Relaxed structures from a DFT study of Ni on Co's site at the basal ⟨a⟩ edge dislocation in Co (P63/mmc)

They can include metastable forms and reference structures, such as a clean host or a free molecule. Learned potentials proposed many of the starting structures, and made any amorphous part.

The defect in the dipole's cell (Co743Ni, net moment 1234.1 μB), relaxed in RPBE with the first 506 atoms held:
744
Lattice="39.1538 0 0 0.0682 24.4975 2.1788 0 0 8.7151" pbc="T T T"
Co 9.427 5.296 0.511
Co 12.111 5.293 0.528
Co 4.012 5.225 0.642
Co 6.728 5.303 0.561
Co 14.832 5.261 0.603
Co 19.924 0.987 0.742
Co 1.569 1.085 0.725
Co 17.309 1.12 0.718
Co 4.181 1.202 0.7
Co 14.694 1.227 0.691
Co 6.795 1.272 0.68
Co 9.428 1.291 0.673
Co 12.07 1.279 0.676
Co 25.227 4.828 0.71
Co 27.77 4.785 0.712
Co 30.311 4.782 0.713
Co 32.853 4.818 0.712
Co 22.678 4.904 0.705
Co 35.397 4.888 0.71
Co 20.113 5.01 0.694
Co 37.952 4.985 0.704
Co 1.378 5.101 0.686
Co 17.511 5.135 0.667
Co 27.724 0.73 0.791
Co 25.126 0.775 0.777
Co 22.529 0.862 0.76
Co 5.88 9.446 0.857
Co 10.704 9.447 0.927
Co 8.297 9.457 0.914
Co 13.114 9.45 0.887
Co 8.098 3.301 1.234
Co 10.758 3.294 1.22
Co 2.815 3.167 1.345
Co 16.056 3.208 1.316
Co 5.452 3.277 1.287
Co 13.414 3.287 1.257
Co 29.032 2.748 1.447
Co 23.881 2.838 1.432
Co 26.457 2.773 1.443
Co 31.605 2.765 1.446
Co 34.178 2.823 1.438
Co 21.295 2.939 1.408
Co 36.756 2.914 1.421
Co 0.197 3.033 1.391
Co 18.688 3.068 1.37
Co 26.546 6.84 1.409
Co 29.05 6.818 1.407
Co 31.555 6.834 1.409
Co 24.046 6.899 1.417
Co 34.058 6.886 1.416
Co 21.556 6.989 1.432
Co 36.555 6.968 1.428
Co 39.034 7.077 1.449
Co 24.162 10.996 1.392
Co 21.711 11.099 1.433
Co 21.816 15.221 1.413
Co 19.091 7.109 1.463
Co 2.326 7.209 1.496
Co 16.668 7.256 1.538
Co 19.27 11.233 1.478
Co 16.831 11.371 1.524
Co 19.377 15.364 1.459
Co 16.923 15.485 1.489
Co 7.018 15.61 1.521
Co 9.498 15.634 1.53
Co 11.977 15.621 1.527
Co 14.454 15.571 1.511
Co 4.726 7.351 1.606
Co 4.603 11.448 1.552
Co 7.053 11.51 1.598
Co 9.497 11.519 1.625
Co 11.937 11.513 1.614
Co 14.385 11.471 1.573
Co 7.105 7.394 1.748
Co 14.284 7.38 1.679
Co 9.499 7.357 1.81
Co 11.901 7.366 1.789
Co 8.084 5.301 2.708
Co 10.768 5.293 2.689
Co 13.466 5.29 2.739
Co 2.685 5.163 2.847
Co 16.184 5.202 2.819
Co 5.364 5.279 2.782
Co 24.104 8.946 2.848
Co 26.58 8.887 2.831
Co 24.179 13.047 2.793
Co 21.736 13.16 2.842
Co 21.909 17.282 2.842
Co 23.828 0.813 2.948
Co 21.228 0.921 2.93
Co 0.264 1.021 2.915
Co 2.875 1.147 2.892
Co 18.617 1.054 2.909
Co 5.487 1.244 2.867
Co 16.001 1.18 2.883
Co 8.109 1.286 2.854
Co 10.75 1.288 2.852
Co 13.384 1.26 2.861
Co 26.499 4.802 2.89
Co 29.041 4.779 2.891
Co 31.582 4.795 2.891
Co 34.124 4.849 2.89
Co 23.953 4.862 2.887
Co 36.673 4.933 2.886
Co 0.084 5.042 2.875
Co 21.398 4.954 2.88
Co 18.818 5.07 2.862
Co 21.639 9.041 2.872
Co 19.189 9.169 2.905
Co 2.234 9.27 2.934
Co 19.297 13.301 2.887
Co 16.854 13.429 2.932
Co 19.474 17.422 2.902
Co 17 17.535 2.927
Co 14.507 17.618 2.94
Co 6.996 17.656 2.944
Co 9.501 17.681 2.947
Co 12.005 17.668 2.946
Co 17.234 21.588 2.938
Co 4.356 21.657 2.92
Co 6.929 21.723 2.91
Co 12.077 21.736 2.91
Co 14.652 21.68 2.919
Co 9.502 21.751 2.907
Co 26.424 0.747 2.964
Co 16.754 9.315 2.956
Co 4.665 9.403 2.997
Co 14.325 9.43 3.032
Co 4.591 13.5 2.958
Co 14.402 13.522 2.971
Co 7.047 13.562 2.987
Co 9.499 13.581 2.998
Co 11.949 13.57 2.994
Co 22.46 21.324 3.022
Co 19.834 21.465 2.972
Co 9.501 9.449 3.107
Co 7.091 9.462 3.068
Co 11.908 9.45 3.091
Co 6.774 3.299 3.437
Co 9.428 3.297 3.399
Co 12.088 3.293 3.412
Co 1.503 3.099 3.549
Co 17.375 3.14 3.523
Co 4.133 3.23 3.496
Co 14.736 3.26 3.465
Co 25.169 2.801 3.617
Co 27.744 2.755 3.625
Co 30.319 2.752 3.626
Co 32.892 2.789 3.622
Co 22.59 2.884 3.6
Co 35.466 2.864 3.609
Co 19.995 3.001 3.57
Co 38.051 2.971 3.586
Co 27.798 6.824 3.586
Co 30.302 6.821 3.586
Co 22.799 6.94 3.602
Co 25.295 6.865 3.591
Co 32.807 6.855 3.591
Co 35.308 6.923 3.6
Co 20.319 7.046 3.622
Co 37.798 7.02 3.615
Co 1.109 7.141 3.646
Co 22.936 11.042 3.591
Co 25.389 10.961 3.555
Co 20.49 11.164 3.634
Co 23.031 15.149 3.56
Co 20.598 15.294 3.617
Co 15.861 19.616 3.647
Co 5.689 19.667 3.643
Co 8.231 19.712 3.642
Co 10.772 19.718 3.642
Co 13.314 19.685 3.644
Co 21.213 23.411 3.63
Co 18.601 23.545 3.607
Co 3.012 23.633 3.595
Co 5.606 23.722 3.579
Co 13.402 23.739 3.573
Co 15.998 23.662 3.589
Co 8.2 23.768 3.565
Co 10.802 23.773 3.561
Co 17.873 7.18 3.671
Co 3.531 7.281 3.721
Co 18.051 11.304 3.68
Co 3.38 11.396 3.708
Co 15.61 11.429 3.727
Co 18.152 15.428 3.654
Co 15.69 15.533 3.68
Co 5.779 15.585 3.692
Co 8.258 15.627 3.706
Co 10.738 15.632 3.709
Co 13.216 15.601 3.699
Co 23.664 19.266 3.73
Co 21.01 19.397 3.677
Co 18.421 19.517 3.656
Co 23.829 23.294 3.657
Co 15.473 7.331 3.782
Co 5.828 11.487 3.755
Co 8.277 11.519 3.794
Co 10.717 11.517 3.803
Co 13.16 11.499 3.775
Co 5.916 7.396 3.861
Co 13.095 7.382 3.925
Co 8.299 7.373 3.97
Co 10.701 7.354 3.988
Co 6.728 5.302 4.919
Co 9.427 5.296 4.868
Co 12.111 5.294 4.886
Co 14.694 1.227 5.049
Co 6.795 1.272 5.037
Co 9.428 1.291 5.031
Co 12.07 1.279 5.034
Co 1.378 5.101 5.043
Co 17.511 5.135 5.024
Co 4.011 5.226 4.999
Co 14.831 5.261 4.96
Co 25.342 8.911 5.017
Co 27.82 8.871 5.004
Co 22.87 8.989 5.038
Co 22.956 13.097 4.997
Co 20.517 13.23 5.044
Co 23.109 17.205 4.966
Co 27.724 0.73 5.149
Co 25.126 0.775 5.135
Co 22.529 0.862 5.118
Co 19.924 0.987 5.099
Co 1.569 1.085 5.083
Co 17.309 1.12 5.075
Co 4.181 1.202 5.058
Co 25.227 4.828 5.067
Co 27.77 4.785 5.07
Co 30.311 4.782 5.07
Co 32.853 4.818 5.07
Co 22.678 4.904 5.063
Co 35.397 4.888 5.068
Co 20.113 5.01 5.052
Co 37.952 4.985 5.061
Co 20.412 9.102 5.065
Co 1.014 9.201 5.09
Co 17.97 9.241 5.106
Co 3.45 9.34 5.14
Co 18.077 13.368 5.088
Co 15.628 13.481 5.131
Co 20.697 17.355 5.057
Co 18.241 17.482 5.096
Co 5.744 17.63 5.119
Co 13.257 17.647 5.123
Co 15.755 17.58 5.113
Co 8.248 17.673 5.125
Co 10.753 17.679 5.126
Co 18.531 21.53 5.132
Co 15.941 21.639 5.106
Co 5.642 21.695 5.093
Co 8.215 21.742 5.087
Co 10.789 21.749 5.087
Co 13.364 21.713 5.092
Co 5.88 9.446 5.214
Co 15.539 9.382 5.171
Co 13.114 9.45 5.245
Co 5.819 13.536 5.153
Co 8.274 13.576 5.174
Co 10.724 13.579 5.176
Co 13.175 13.552 5.164
Co 23.78 21.263 5.231
Co 21.144 21.395 5.174
Co 10.704 9.447 5.285
Co 8.297 9.457 5.272
Co 5.452 3.278 5.645
Co 8.099 3.301 5.591
Co 10.759 3.294 5.577
Co 13.414 3.287 5.615
Co 0.197 3.033 5.748
Co 18.688 3.068 5.727
Co 2.815 3.167 5.703
Co 16.056 3.208 5.674
Co 24.162 10.996 5.749
Co 6.902 23.75 5.75
Co 9.5 23.775 5.739
Co 12.103 23.761 5.744
Co 29.031 2.748 5.805
Co 23.881 2.838 5.789
Co 26.457 2.773 5.801
Co 31.605 2.765 5.803
Co 34.178 2.823 5.795
Co 21.295 2.939 5.766
Co 36.756 2.914 5.778
Co 26.546 6.84 5.767
Co 29.05 6.818 5.765
Co 31.555 6.834 5.767
Co 24.046 6.899 5.774
Co 34.058 6.886 5.774
Co 21.556 6.989 5.789
Co 36.555 6.968 5.786
Co 19.091 7.109 5.82
Co 39.034 7.077 5.806
Co 21.711 11.099 5.791
Co 19.27 11.233 5.835
Co 21.816 15.221 5.771
Co 19.377 15.364 5.816
Co 16.923 15.485 5.847
Co 19.71 19.459 5.843
Co 4.416 19.633 5.823
Co 17.138 19.57 5.829
Co 6.96 19.694 5.821
Co 9.501 19.72 5.82
Co 12.043 19.706 5.822
Co 14.587 19.655 5.824
Co 22.522 23.348 5.822
Co 25.137 23.254 5.847
Co 19.906 23.478 5.797
Co 17.298 23.608 5.777
Co 4.309 23.683 5.766
Co 14.7 23.706 5.76
Co 2.326 7.209 5.854
Co 16.668 7.256 5.895
Co 4.603 11.448 5.91
Co 16.831 11.371 5.882
Co 14.385 11.471 5.93
Co 7.018 15.61 5.879
Co 9.498 15.634 5.888
Co 11.977 15.621 5.884
Co 14.454 15.571 5.869
Co 22.325 19.331 5.877
Co 4.726 7.352 5.964
Co 14.284 7.38 6.036
Co 7.053 11.51 5.956
Co 9.497 11.519 5.982
Co 11.937 11.513 5.972
Co 7.105 7.393 6.106
Co 11.901 7.366 6.147
Co 9.498 7.357 6.167
Co 10.768 5.293 7.047
Co 5.364 5.28 7.14
Co 8.084 5.301 7.065
Co 13.467 5.29 7.097
Co 2.875 1.147 7.249
Co 5.487 1.244 7.225
Co 16.001 1.18 7.24
Co 8.109 1.286 7.211
Co 10.75 1.288 7.21
Co 13.385 1.26 7.218
Co 26.499 4.802 7.247
Co 29.041 4.779 7.249
Co 31.582 4.795 7.249
Co 34.124 4.849 7.248
Co 23.953 4.862 7.244
Co 36.673 4.933 7.244
Co 0.084 5.042 7.233
Co 21.398 4.954 7.237
Co 18.818 5.07 7.22
Co 2.685 5.163 7.205
Co 16.184 5.202 7.176
Co 24.104 8.946 7.205
Co 26.58 8.887 7.188
Co 21.639 9.041 7.229
Co 24.179 13.047 7.151
Co 21.736 13.16 7.199
Co 19.297 13.3 7.245
Co 21.909 17.282 7.2
Co 26.424 0.747 7.322
Co 23.828 0.813 7.305
Co 21.228 0.921 7.288
Co 0.264 1.021 7.273
Co 18.617 1.054 7.266
Co 19.189 9.169 7.262
Co 2.234 9.27 7.291
Co 16.754 9.314 7.314
Co 16.854 13.429 7.289
Co 4.591 13.5 7.315
Co 14.402 13.522 7.328
Co 7.047 13.562 7.345
Co 19.474 17.422 7.259
Co 17.001 17.535 7.285
Co 14.507 17.618 7.297
Co 6.996 17.656 7.302
Co 9.501 17.681 7.305
Co 12.005 17.668 7.304
Co 19.834 21.465 7.33
Co 17.234 21.588 7.296
Co 4.356 21.658 7.278
Co 6.929 21.723 7.268
Co 12.077 21.736 7.267
Co 14.652 21.68 7.276
Co 9.502 21.751 7.265
Co 4.665 9.403 7.354
Co 14.325 9.43 7.389
Co 7.091 9.461 7.426
Co 11.908 9.45 7.449
Co 9.499 13.581 7.356
Co 11.949 13.57 7.351
Co 22.461 21.324 7.38
Co 9.501 9.449 7.464
Co 6.773 3.299 7.794
Co 9.428 3.296 7.756
Co 12.088 3.293 7.769
Co 14.736 3.26 7.823
Co 19.995 3.001 7.927
Co 38.051 2.971 7.944
Co 1.503 3.099 7.906
Co 17.375 3.14 7.881
Co 4.133 3.23 7.853
Co 27.798 6.824 7.944
Co 30.302 6.821 7.944
Co 25.295 6.865 7.948
Co 32.807 6.855 7.948
Co 22.936 11.042 7.948
Co 25.389 10.961 7.912
Co 23.031 15.149 7.917
Co 5.605 23.722 7.937
Co 13.402 23.739 7.93
Co 15.998 23.662 7.947
Co 8.2 23.768 7.922
Co 10.802 23.773 7.919
Co 25.169 2.801 7.975
Co 27.744 2.755 7.982
Co 30.319 2.752 7.983
Co 32.892 2.789 7.979
Co 22.59 2.884 7.958
Co 35.466 2.864 7.967
Co 22.799 6.94 7.959
Co 35.308 6.923 7.958
Co 20.319 7.046 7.98
Co 37.798 7.02 7.973
Co 1.109 7.141 8.003
Co 17.873 7.18 8.028
Co 20.49 11.164 7.992
Co 18.051 11.304 8.037
Co 20.598 15.294 7.975
Co 18.152 15.428 8.011
Co 15.69 15.532 8.037
Co 5.779 15.585 8.049
Co 21.01 19.397 8.035
Co 18.421 19.517 8.013
Co 15.861 19.616 8.005
Co 5.689 19.667 8
Co 8.231 19.712 7.999
Co 10.772 19.718 8
Co 13.314 19.685 8.001
Co 23.829 23.294 8.014
Co 21.214 23.411 7.987
Co 18.601 23.545 7.965
Co 3.012 23.633 7.953
Co 3.531 7.281 8.078
Co 15.473 7.33 8.139
Co 3.38 11.396 8.066
Co 15.61 11.429 8.085
Co 5.828 11.487 8.112
Co 13.16 11.5 8.132
Co 8.258 15.627 8.063
Co 10.738 15.632 8.067
Co 13.216 15.601 8.056
Co 23.664 19.265 8.088
Co 5.916 7.397 8.218
Co 8.276 11.519 8.152
Co 10.717 11.517 8.16
Co 8.298 7.372 8.327
Co 10.701 7.354 8.346
Co 13.095 7.382 8.282
Co 23.109 17.205 9.323
Co 25.342 8.911 9.374
Co 27.82 8.871 9.362
Co 22.87 8.989 9.395
Co 20.412 9.102 9.423
Co 1.014 9.201 9.448
Co 22.956 13.097 9.354
Co 20.517 13.23 9.401
Co 18.077 13.368 9.446
Co 20.697 17.355 9.415
Co 5.642 21.695 9.45
Co 8.215 21.742 9.444
Co 10.789 21.749 9.444
Co 13.364 21.713 9.449
Co 17.97 9.241 9.464
Co 3.45 9.34 9.498
Co 15.539 9.382 9.529
Co 5.819 13.536 9.511
Co 15.628 13.481 9.489
Co 8.274 13.576 9.531
Co 10.724 13.579 9.534
Co 13.175 13.551 9.521
Co 18.241 17.482 9.453
Co 5.744 17.63 9.477
Co 13.257 17.647 9.48
Co 15.755 17.58 9.471
Co 8.248 17.673 9.482
Co 10.753 17.679 9.484
Co 21.144 21.395 9.532
Co 18.531 21.53 9.49
Co 15.941 21.639 9.463
Co 23.78 21.263 9.588
Co 17.298 23.608 10.134
Co 4.309 23.683 10.124
Co 6.902 23.75 10.108
Co 14.7 23.706 10.117
Co 9.5 23.776 10.097
Co 12.103 23.761 10.102
Co 22.325 19.33 10.234
Co 19.71 19.459 10.2
Co 4.416 19.632 10.18
Co 17.138 19.57 10.187
Co 6.96 19.694 10.178
Co 9.501 19.72 10.178
Co 12.043 19.706 10.179
Co 14.587 19.655 10.181
Co 22.522 23.348 10.18
Co 25.137 23.254 10.204
Co 19.906 23.478 10.154
Co 38.115 0.956 0.746
Co 30.326 0.727 0.792
Co 32.923 0.762 0.779
Co 35.516 0.841 0.763
Co 24.245 15.089 1.342
Co 26.615 10.937 1.365
Co 29.065 10.918 1.356
Co 31.517 10.929 1.364
Co 33.972 10.979 1.387
Co 36.427 11.071 1.426
Co 36.338 15.193 1.407
Co 38.873 11.198 1.465
Co 2.16 11.333 1.507
Co 38.774 15.332 1.451
Co 2.074 15.454 1.481
Co 4.541 15.549 1.503
Co 29.078 17.146 2.542
Co 26.678 17.123 2.584
Co 31.471 17.116 2.59
Co 26.629 12.99 2.748
Co 29.07 12.981 2.729
Co 31.512 12.988 2.748
Co 24.3 17.138 2.715
Ni 33.856 17.097 2.712
Co 29.059 8.865 2.824
Co 31.538 8.88 2.83
Co 34.017 8.932 2.846
Co 33.963 13.018 2.791
Co 36.408 13.135 2.835
Co 36.252 17.253 2.834
Co 36.814 0.895 2.934
Co 36.489 9.018 2.867
Co 38.945 9.135 2.894
Co 38.848 13.267 2.879
Co 2.139 13.396 2.918
Co 38.682 17.39 2.897
Co 2.001 17.506 2.922
Co 4.494 17.596 2.935
Co 1.774 21.558 2.94
Co 29.025 0.724 2.973
Co 31.626 0.739 2.966
Co 34.219 0.796 2.95
Co 35.703 21.298 3.024
Co 38.327 21.434 2.973
Co 25.101 21.222 3.082
Co 27.752 21.205 3.129
Co 30.413 21.201 3.129
Co 33.06 21.214 3.085
Co 30.278 15.046 3.434
Co 27.872 15.05 3.433
Co 27.841 10.924 3.537
Co 30.291 10.922 3.536
Co 32.694 15.045 3.479
Co 25.458 15.054 3.484
Co 32.743 10.947 3.553
Co 35.201 11.02 3.585
Co 37.651 11.134 3.625
Co 35.123 15.12 3.555
Co 37.554 15.263 3.611
Co 0.845 15.396 3.646
Co 3.143 19.59 3.645
Co 36.955 23.382 3.635
Co 0.41 23.511 3.613
Co 0.94 11.266 3.664
Co 3.306 15.506 3.672
Co 34.488 19.25 3.725
Co 37.147 19.366 3.675
Co 0.583 19.487 3.653
Co 26.448 23.228 3.675
Co 29.087 23.209 3.681
Co 31.724 23.221 3.677
Co 34.343 23.275 3.66
Co 26.387 19.205 3.811
Co 29.078 19.206 3.846
Co 31.763 19.198 3.814
Co 27.874 17.139 4.731
Co 30.274 17.138 4.734
Co 25.488 17.111 4.82
Co 32.656 17.097 4.818
Co 25.404 13.011 4.948
Co 27.85 12.983 4.913
Co 30.29 12.979 4.913
Co 32.736 13.003 4.945
Co 35.038 17.188 4.943
Co 30.299 8.868 5.004
Co 32.779 8.901 5.016
Co 35.254 8.97 5.035
Co 35.186 13.079 4.991
Co 37.628 13.2 5.037
Co 30.327 0.726 5.15
Co 32.924 0.762 5.137
Co 35.516 0.841 5.121
Co 38.115 0.956 5.104
Co 37.718 9.074 5.058
Co 0.916 13.333 5.077
Co 3.364 13.452 5.117
Co 37.456 17.325 5.053
Co 0.759 17.452 5.09
Co 3.245 17.554 5.108
Co 0.477 21.498 5.133
Co 3.067 21.611 5.107
Co 34.384 21.24 5.231
Co 37.018 21.365 5.176
Co 26.424 21.206 5.288
Co 29.083 21.204 5.315
Co 31.742 21.198 5.289
Co 26.667 15.046 5.632
Co 31.482 15.041 5.631
Co 29.074 15.052 5.605
Co 26.615 10.937 5.722
Co 29.066 10.918 5.714
Co 31.517 10.931 5.721
Co 33.972 10.981 5.745
Co 24.245 15.089 5.7
Co 33.906 15.067 5.7
Co 36.426 11.075 5.783
Co 38.873 11.199 5.823
Co 36.334 15.196 5.765
Co 38.774 15.332 5.809
Co 2.073 15.454 5.839
Co 38.447 19.428 5.84
Co 1.865 19.541 5.827
Co 33.036 23.24 5.849
Co 35.649 23.323 5.826
Co 38.26 23.446 5.802
Co 1.712 23.574 5.782
Co 2.16 11.333 5.865
Co 4.541 15.549 5.861
Co 33.131 19.202 5.949
Co 35.828 19.303 5.877
Co 27.765 23.214 5.859
Co 30.409 23.209 5.86
Co 25.026 19.218 5.951
Co 27.738 19.205 6.016
Co 30.42 19.203 6.018
Co 26.679 17.123 6.942
Co 29.078 17.144 6.902
Co 31.477 17.12 6.94
Co 26.629 12.99 7.106
Co 29.07 12.98 7.087
Co 31.513 12.985 7.105
Co 33.962 13.029 7.148
Co 24.3 17.137 7.072
Co 33.856 17.117 7.067
Co 29.059 8.865 7.181
Co 31.539 8.88 7.188
Co 34.017 8.932 7.204
Co 36.488 9.018 7.224
Co 36.408 13.135 7.193
Co 38.848 13.267 7.236
Co 36.246 17.255 7.195
Co 29.026 0.723 7.33
Co 31.626 0.739 7.323
Co 34.22 0.796 7.307
Co 36.814 0.895 7.291
Co 38.945 9.135 7.251
Co 2.139 13.396 7.276
Co 38.681 17.391 7.254
Co 2 17.506 7.279
Co 4.494 17.596 7.293
Co 38.328 21.434 7.331
Co 1.774 21.558 7.297
Co 25.101 21.221 7.439
Co 33.064 21.207 7.439
Co 35.703 21.298 7.381
Co 27.753 21.204 7.487
Co 30.414 21.2 7.488
Co 27.871 15.05 7.791
Co 30.277 15.046 7.79
Co 32.689 15.047 7.839
Co 25.458 15.054 7.841
Co 27.841 10.924 7.895
Co 30.29 10.92 7.894
Co 32.744 10.95 7.91
Co 35.2 11.022 7.942
Co 35.12 15.125 7.911
Co 37.65 11.134 7.982
Co 0.94 11.266 8.022
Co 37.553 15.264 7.968
Co 0.845 15.396 8.004
Co 3.306 15.506 8.029
Co 37.148 19.368 8.032
Co 0.583 19.487 8.011
Co 3.143 19.59 8.003
Co 26.448 23.227 8.033
Co 29.088 23.208 8.039
Co 31.726 23.218 8.035
Co 34.343 23.274 8.018
Co 36.955 23.382 7.992
Co 0.411 23.511 7.971
Co 34.491 19.241 8.09
Co 26.389 19.204 8.168
Co 29.081 19.203 8.205
Co 31.775 19.196 8.171
Co 27.878 17.139 9.09
Co 30.283 17.132 9.09
Co 25.489 17.112 9.176
Co 32.679 17.11 9.19
Co 25.404 13.011 9.306
Co 27.85 12.983 9.271
Co 30.29 12.977 9.27
Co 32.737 13.003 9.304
Co 35.053 17.177 9.316
Co 30.299 8.868 9.361
Co 32.778 8.9 9.373
Co 35.255 8.97 9.392
Co 37.719 9.073 9.415
Co 35.188 13.076 9.35
Co 37.629 13.197 9.393
Co 0.916 13.333 9.435
Co 37.461 17.325 9.408
Co 0.761 17.452 9.449
Co 3.364 13.452 9.475
Co 3.246 17.554 9.465
Co 37.019 21.367 9.532
Co 0.477 21.498 9.491
Co 3.067 21.611 9.465
Co 26.425 21.206 9.646
Co 31.741 21.196 9.647
Co 34.382 21.24 9.589
Co 29.084 21.203 9.673
Co 26.667 15.046 9.99
Co 31.479 15.036 9.987
Co 29.075 15.052 9.962
Co 33.906 15.063 10.05
Co 1.712 23.574 10.14
Co 35.836 19.305 10.231
Co 38.448 19.429 10.198
Co 1.866 19.541 10.185
Co 27.766 23.213 10.216
Co 30.409 23.209 10.217
Co 33.036 23.24 10.207
Co 35.649 23.323 10.184
Co 38.261 23.446 10.16
Co 25.025 19.218 10.308
Co 33.133 19.207 10.321
Co 27.738 19.205 10.373
Co 30.42 19.199 10.374
